Relaxed structures: Cmc21 Si2N2O(110) on R-3c RhF3(01-12)

1 cell of Si2N2O(110) on 1 of RhF3(01-12), with [001] along [2-1-10]; the film is strained by +1.7% and −0.2% in the plane and −0.8% along its normal. The learned potential PET-MAD placed the film on the substrate, for up to three pairs of terminations. DFT then relaxed up to 6 Å on each side of the interface, with the rest of the substrate held and the rest of the film rigid, and the same atoms of each slab alone.

The strained slab of Cmc21 Si2N2O(110) alone (16 N, 8 O and 16 Si atoms), relaxed in r2SCAN+rVV10:
40
Lattice="4.8371 0 0 0 5.3081 0 0 0 30.24" pbc="T T F"
N 1.71 2.269 6.63
Si 0.212 1.9 7.051
O 4.475 0.411 7.169
N 4.106 3.096 7.761
Si 2.412 2.853 8.022
Si 0.021 4.557 8.288
N 1.702 4.367 8.578
O 2.242 1.735 9.239
Si 2.446 0.18 9.685
N 4.121 5.072 9.753
N 1.7 5.304 11.227
Si 0.031 4.912 11.301
O 4.613 3.393 11.824
N 4.122 0.736 12.381
Si 2.447 0.499 12.7
Si 0.026 2.205 12.911
N 1.701 1.965 13.234
O 2.195 4.62 13.789
Si 2.446 3.097 14.314
N 4.117 2.704 14.386
Si 0.027 2.544 15.928
N 1.698 2.938 15.856
O 4.613 1.023 16.454
N 4.122 3.674 17.011
Si 2.447 3.437 17.331
Si 0.026 5.143 17.541
N 1.701 4.903 17.864
O 2.195 2.25 18.419
Si 2.448 0.728 18.94
N 4.117 0.342 19.012
N 1.699 0.566 20.483
Si 0.027 0.159 20.553
O 4.648 3.916 21.005
N 4.12 1.283 21.652
Si 2.44 1.088 21.946
Si 4.83 2.789 22.213
N 1.686 2.551 22.463
O 2.062 5.229 23.063
Si 2.632 3.738 23.178
N 4.129 3.368 23.612
